Relaxed crystal structures

CuAl3O6 (R3), relaxed in r2SCAN:
{"group": "R3", "cell": {"a": 4.808, "c": 13.103}, "sites": [["Cu", "3a", 0, 0, 0.352], ["Al", "3a", 0, 0, 0.15], ["Al", "3a", 0, 0, 0.6497], ["Al", "3a", 0, 0, 0.8521], ["O", "9b", 0.3095, -0.0058, 0.2476], ["O", "9b", 0.6938, -0.0154, 0.751]]}

CuAl5O9 (P321), relaxed in r2SCAN:
{"group": "P321", "cell": {"a": 4.791, "c": 13.07}, "sites": [["Cu", "2c", 0, 0, 0.101], ["Al", "2c", 0, 0, 0.3986], ["Al", "2d", "1/3", "2/3", 0.7667], ["Al", "2d", "1/3", "2/3", 0.5639], ["Al", "2d", "1/3", "2/3", 0.0688], ["Al", "2d", "1/3", "2/3", 0.2715], ["O", "3e", 0.3193, 0, 0], ["O", "3f", 0.6938, 0, 0.5], ["O", "6g", 0.9724, 0.3322, 0.3348], ["O", "6g", 0.3747, 0.3472, 0.831]]}

CuAl5O9 (P-3), relaxed in r2SCAN:
{"group": "P-3", "cell": {"a": 4.789, "c": 13.087}, "sites": [["Cu", "2d", "1/3", "2/3", 0.0162], ["Al", "2c", 0, 0, 0.354], ["Al", "2c", 0, 0, 0.1521], ["Al", "2d", "1/3", "2/3", 0.8125], ["Al", "2d", "1/3", "2/3", 0.316], ["Al", "2d", "1/3", "2/3", 0.5187], ["O", "6g", 0.306, -0.0005, 0.2525], ["O", "6g", 0.9728, 0.3334, 0.5825], ["O", "6g", 0.6422, 0.6748, 0.9112]]}

CuAl5O9 (P-3), relaxed in HSE06:
{"group": "P-3", "cell": {"a": 4.78, "c": 13.061}, "sites": [["Cu", "2d", "1/3", "2/3", 0.0156], ["Al", "2c", 0, 0, 0.3537], ["Al", "2c", 0, 0, 0.1519], ["Al", "2d", "1/3", "2/3", 0.8125], ["Al", "2d", "1/3", "2/3", 0.316], ["Al", "2d", "1/3", "2/3", 0.5186], ["O", "6g", 0.3057, -0.0005, 0.2523], ["O", "6g", 0.9726, 0.3334, 0.5826], ["O", "6g", 0.6416, 0.6739, 0.9118]]}

BiAlO4 (I41md), relaxed in r2SCAN:
{"group": "I4_1md", "cell": {"a": 6.619, "c": 6.158}, "sites": [["Bi", "4a", 0, 0, 0], ["Al", "4a", 0, 0, 0.5133], ["O", "8b", 0, 0.186, 0.2766], ["O", "8b", 0, 0.1987, 0.7404]]}

CuAl3O6 (R-3), relaxed in r2SCAN:
{"group": "R-3", "cell": {"a": 4.805, "c": 26.248}, "sites": [["Cu", "6c", 0, 0, 0.3252], ["Al", "6c", 0, 0, 0.0756], ["Al", "6c", 0, 0, 0.4267], ["Al", "6c", 0, 0, 0.1764], ["O", "18f", 0.6942, 0.0004, 0.1256], ["O", "18f", 0.3579, 0.325, 0.9558]]}

AgAl15O24 (R3), relaxed in r2SCAN:
{"group": "R3", "cell": {"a": 9.611, "c": 13.105}, "sites": [["Ag", "3a", 0, 0, 0.3566], ["Al", "3a", 0, 0, 0.147], ["Al", "3a", 0, 0, 0.648], ["Al", "3a", 0, 0, 0.8517], ["Al", "9b", 0.4994, -0.0004, 0.3531], ["Al", "9b", 0.5035, 0.005, 0.15], ["Al", "9b", 0.4974, -0.0048, 0.6491], ["Al", "9b", 0.4984, 0.0007, 0.8533], ["O", "9b", 0.841, 0.0061, 0.243], ["O", "9b", 0.3476, 0.0015, 0.2527], ["O", "9b", 0.8465, 0.4984, 0.2499], ["O", "9b", 0.3474, 0.5012, 0.2492], ["O", "9b", 0.1506, -0.0019, 0.7507], ["O", "9b", 0.6546, 0.0025, 0.7484], ["O", "9b", 0.1573, 0.5023, 0.7494], ["O", "9b", 0.6519, 0.5203, 0.7546]]}

AgAl31O48 (R3), relaxed in r2SCAN:
{"group": "R3", "cell": {"a": 9.565, "c": 26.096}, "sites": [["Ag", "3a", 0, 0, 0.1781], ["Al", "3a", 0, 0, 0.0734], ["Al", "3a", 0, 0, 0.3236], ["Al", "3a", 0, 0, 0.4256], ["Al", "3a", 0, 0, 0.6761], ["Al", "3a", 0, 0, 0.574], ["Al", "3a", 0, 0, 0.8242], ["Al", "3a", 0, 0, 0.9259], ["Al", "9b", 0.4994, 0.0004, 0.176], ["Al", "9b", 0.4997, -0.0005, 0.074], ["Al", "9b", 0.499, 0.0001, 0.3242], ["Al", "9b", 0.499, -0.0032, 0.4254], ["Al", "9b", 0.5012, 0, 0.6762], ["Al", "9b", 0.4966, -0.0046, 0.5748], ["Al", "9b", 0.5035, 0.0047, 0.824], ["Al", "9b", 0.5026, 0.0023, 0.9268], ["O", "9b", 0.1593, -0.0061, 0.121], ["O", "9b", 0.6525, 0.0005, 0.1247], ["O", "9b", 0.1535, 0.5013, 0.1247], ["O", "9b", 0.6529, 0.4995, 0.125], ["O", "9b", 0.1529, 0.0002, 0.6252], ["O", "9b", 0.6531, -0.0019, 0.6263], ["O", "9b", 0.1532, 0.5004, 0.625], ["O", "9b", 0.6528, 0.4993, 0.6243], ["O", "9b", 0.8471, 0, 0.3748], ["O", "9b", 0.3451, -0.0015, 0.3742], ["O", "9b", 0.8477, 0.4994, 0.3747], ["O", "9b", 0.3469, 0.5007, 0.3752], ["O", "9b", 0.8492, 0.0019, 0.8753], ["O", "9b", 0.3471, -0.001, 0.8748], ["O", "9b", 0.8418, 0.4983, 0.8748], ["O", "9b", 0.3483, 0.479, 0.8769]]}

CuAl3O6 (P-1), relaxed in r2SCAN:
{"group": "P-1", "cell": {"a": 9.608, "b": 4.809, "c": 5.177, "alpha": 89.95, "beta": 62.36, "gamma": 119.97}, "sites": [["Cu", "2i", 0.1496, 0.6483, 0.052], ["Al", "2i", 0.6485, 0.6499, 0.0537], ["Al", "2i", 0.8508, 0.8549, 0.4471], ["Al", "2i", 0.352, 0.8482, 0.4447], ["O", "2i", 0.4079, 0.7479, 0.7412], ["O", "2i", 0.9027, 0.7645, 0.7495], ["O", "2i", 0.2554, 0.0665, 0.7425], ["O", "2i", 0.7437, 0.0435, 0.747], ["O", "2i", 0.1047, 0.4472, 0.7348], ["O", "2i", 0.5954, 0.4406, 0.7537]]}

CuAl3O6 (Pna21), relaxed in r2SCAN:
{"group": "Pna2_1", "cell": {"a": 4.914, "b": 8.371, "c": 8.952}, "sites": [["Cu", "4a", 0.6736, 0.8397, 0.002], ["Al", "4a", 0.1736, 0.3416, 0.7815], ["Al", "4a", 0.8229, 0.6523, 0.6904], ["Al", "4a", 0.6665, 0.469, 0.9937], ["O", "4a", 0.3257, 0.8469, 0.8905], ["O", "4a", 0.0351, 0.492, 0.6314], ["O", "4a", 0.484, 0.67, 0.6347], ["O", "4a", 0.5134, 0.6747, 0.1296], ["O", "4a", 0.8378, 0.3318, 0.8685], ["O", "4a", 0.3435, 0.4896, 0.8971]]}

CuAl3O6 (Cm), relaxed in r2SCAN:
{"group": "Cm", "cell": {"a": 11.857, "b": 2.943, "c": 5.673, "beta": 103.73}, "sites": [["Cu", "2a", 0.339, 0, 0.682], ["Al", "2a", 0.6552, 0, 0.3229], ["Al", "2a", 0.0904, 0, 0.8065], ["Al", "2a", 0.9093, 0, 0.2107], ["O", "2a", 0.1575, 0, 0.1179], ["O", "2a", 0.8305, 0, 0.9042], ["O", "2a", 0.1662, 0, 0.5661], ["O", "2a", 0.8214, 0, 0.4287], ["O", "2a", 0.4922, 0, 0.262], ["O", "2a", 0.5079, 0, 0.7559]]}

CuAl3O6 (R3), relaxed in r2SCAN:
{"group": "R3", "cell": {"a": 4.804, "c": 26.224}, "sites": [["Cu", "3a", 0, 0, 0], ["Cu", "3a", 0, 0, 0.2484], ["Al", "3a", 0, 0, 0.1005], ["Al", "3a", 0, 0, 0.3495], ["Al", "3a", 0, 0, 0.4975], ["Al", "3a", 0, 0, 0.5983], ["Al", "3a", 0, 0, 0.7493], ["Al", "3a", 0, 0, 0.8502], ["O", "9b", 0.0015, 0.3069, 0.7991], ["O", "9b", 0.0051, 0.6901, 0.0512], ["O", "9b", 0.0153, 0.3115, 0.3001], ["O", "9b", 0.0156, 0.7093, 0.5484]]}
